Relaxed structures from a DFT study of the reaction Ir(MeCp)(cod)* → Ir(cyclo[CCH2CH2CHCHCH2CH2CH])(MeCp)* + H* on Ir(111) precovered with 5.6 NH per nm²

They can include metastable forms and reference structures, such as a clean host or a free molecule. Learned potentials proposed many of the starting structures, and made any amorphous part.

A slab (H9Ir150N9), relaxed in rev-vdW-DF2 with the first 100 atoms held:
168
Lattice="13.643 0 0 -6.8215 11.8152 0 0 0 32.5" pbc="T T F"
Ir 1.364 0.788 6
Ir 4.093 0.788 6
Ir 6.821 0.788 6
Ir 9.55 0.788 6
Ir 12.279 0.788 6
Ir 0 3.151 6
Ir 2.729 3.151 6
Ir 5.457 3.151 6
Ir 8.186 3.151 6
Ir 10.914 3.151 6
Ir -1.364 5.514 6
Ir 1.364 5.514 6
Ir 4.093 5.514 6
Ir 6.822 5.514 6
Ir 9.55 5.514 6
Ir -2.729 7.877 6
Ir 0 7.877 6
Ir 2.729 7.877 6
Ir 5.457 7.877 6
Ir 8.186 7.877 6
Ir -4.093 10.24 6
Ir -1.364 10.24 6
Ir 1.364 10.24 6
Ir 4.093 10.24 6
Ir 6.822 10.24 6
Ir 0 0 8.228
Ir 2.729 0 8.228
Ir 5.457 0 8.228
Ir 8.186 0 8.228
Ir 10.914 0 8.228
Ir -1.364 2.363 8.228
Ir 1.364 2.363 8.228
Ir 4.093 2.363 8.228
Ir 6.822 2.363 8.228
Ir 9.55 2.363 8.228
Ir -2.729 4.726 8.228
Ir 0 4.726 8.228
Ir 2.729 4.726 8.228
Ir 5.457 4.726 8.228
Ir 8.186 4.726 8.228
Ir -4.093 7.089 8.228
Ir -1.364 7.089 8.228
Ir 1.364 7.089 8.228
Ir 4.093 7.089 8.228
Ir 6.821 7.089 8.228
Ir -5.457 9.452 8.228
Ir -2.729 9.452 8.228
Ir 0 9.452 8.228
Ir 2.729 9.452 8.228
Ir 5.457 9.452 8.228
Ir 0 1.575 10.456
Ir 2.729 1.575 10.456
Ir 5.457 1.575 10.456
Ir 8.186 1.575 10.456
Ir 10.914 1.575 10.456
Ir -1.364 3.938 10.456
Ir 1.364 3.938 10.456
Ir 4.093 3.938 10.456
Ir 6.822 3.938 10.456
Ir 9.55 3.938 10.456
Ir -2.729 6.301 10.456
Ir 0 6.301 10.456
Ir 2.729 6.301 10.456
Ir 5.457 6.301 10.456
Ir 8.186 6.301 10.456
Ir -4.093 8.665 10.456
Ir -1.364 8.665 10.456
Ir 1.364 8.665 10.456
Ir 4.093 8.665 10.456
Ir 6.821 8.665 10.456
Ir -5.457 11.027 10.456
Ir -2.729 11.027 10.456
Ir 0 11.027 10.456
Ir 2.729 11.027 10.456
Ir 5.457 11.027 10.456
Ir 1.364 0.788 12.684
Ir 4.093 0.788 12.684
Ir 6.821 0.788 12.684
Ir 9.55 0.788 12.684
Ir 12.279 0.788 12.684
Ir 0 3.151 12.684
Ir 2.729 3.151 12.684
Ir 5.457 3.151 12.684
Ir 8.186 3.151 12.684
Ir 10.914 3.151 12.684
Ir -1.364 5.514 12.684
Ir 1.364 5.514 12.684
Ir 4.093 5.514 12.684
Ir 6.822 5.514 12.684
Ir 9.55 5.514 12.684
Ir -2.729 7.877 12.684
Ir 0 7.877 12.684
Ir 2.729 7.877 12.684
Ir 5.457 7.877 12.684
Ir 8.186 7.877 12.684
Ir -4.093 10.24 12.684
Ir -1.364 10.24 12.684
Ir 1.364 10.24 12.684
Ir 4.093 10.24 12.684
Ir 6.822 10.24 12.684
Ir 5.458 0.002 14.879
Ir 8.179 0.002 14.906
Ir -1.365 2.364 14.879
Ir 1.371 2.367 14.904
Ir 4.091 2.373 14.905
Ir 6.82 2.367 14.926
Ir 9.537 2.366 14.885
Ir 0.003 4.73 14.9
Ir 2.734 4.734 14.918
Ir 5.461 4.724 14.877
Ir 8.18 4.729 14.926
Ir 10.909 4.732 14.906
Ir -4.084 7.089 14.898
Ir -1.362 7.095 14.894
Ir 1.356 7.087 14.896
Ir 4.094 7.08 14.923
Ir 6.811 7.094 14.928
Ir 5.462 9.441 14.921
Ir -5.455 9.459 14.881
Ir -2.72 9.459 14.94
Ir -0.004 9.451 14.927
Ir 2.727 9.451 14.883
Ir -6.817 11.811 14.886
Ir -4.091 11.81 14.929
Ir 4.097 11.81 14.896
Ir 10.969 1.536 17.077
Ir -0.006 1.633 17.058
Ir 2.677 1.593 17.137
Ir 5.437 1.554 17.137
Ir -1.429 3.863 17.061
Ir 1.365 3.878 17.146
Ir 4.104 3.943 17.123
Ir -2.735 6.251 17.119
Ir 5.452 6.277 17.13
Ir 8.213 6.326 17.121
Ir -4.127 8.675 17.13
Ir 1.394 8.707 17.144
Ir 4.083 8.671 17.125
Ir 5.397 11.036 17.142
Ir 2.724 11.095 17.061
Ir 8.166 1.528 17.156
Ir 6.818 3.927 17.231
Ir 9.582 3.952 17.164
Ir -0.042 6.281 17.232
Ir -1.372 8.634 17.195
Ir 0.072 11.044 17.159
Ir -5.491 11.064 17.151
Ir 2.727 6.296 17.259
Ir 6.742 8.631 17.305
Ir -2.815 11.001 17.286
N 4.04 0.869 18.427
N 8.254 3.101 18.413
N 5.407 4.745 18.45
N 1.331 5.404 18.436
N 8.23 7.841 18.447
N 2.74 7.961 18.442
N -1.294 10.252 18.41
N 6.768 10.336 18.427
N -1.461 7.043 18.461
H 8.271 3.092 19.437
H -1.274 10.234 19.435
H 6.75 10.37 19.45
H 4.029 0.894 19.451
H 5.386 4.754 19.475
H 1.326 5.387 19.461
H -1.474 7.037 19.487
H 8.256 7.824 19.471
H 2.746 7.979 19.466
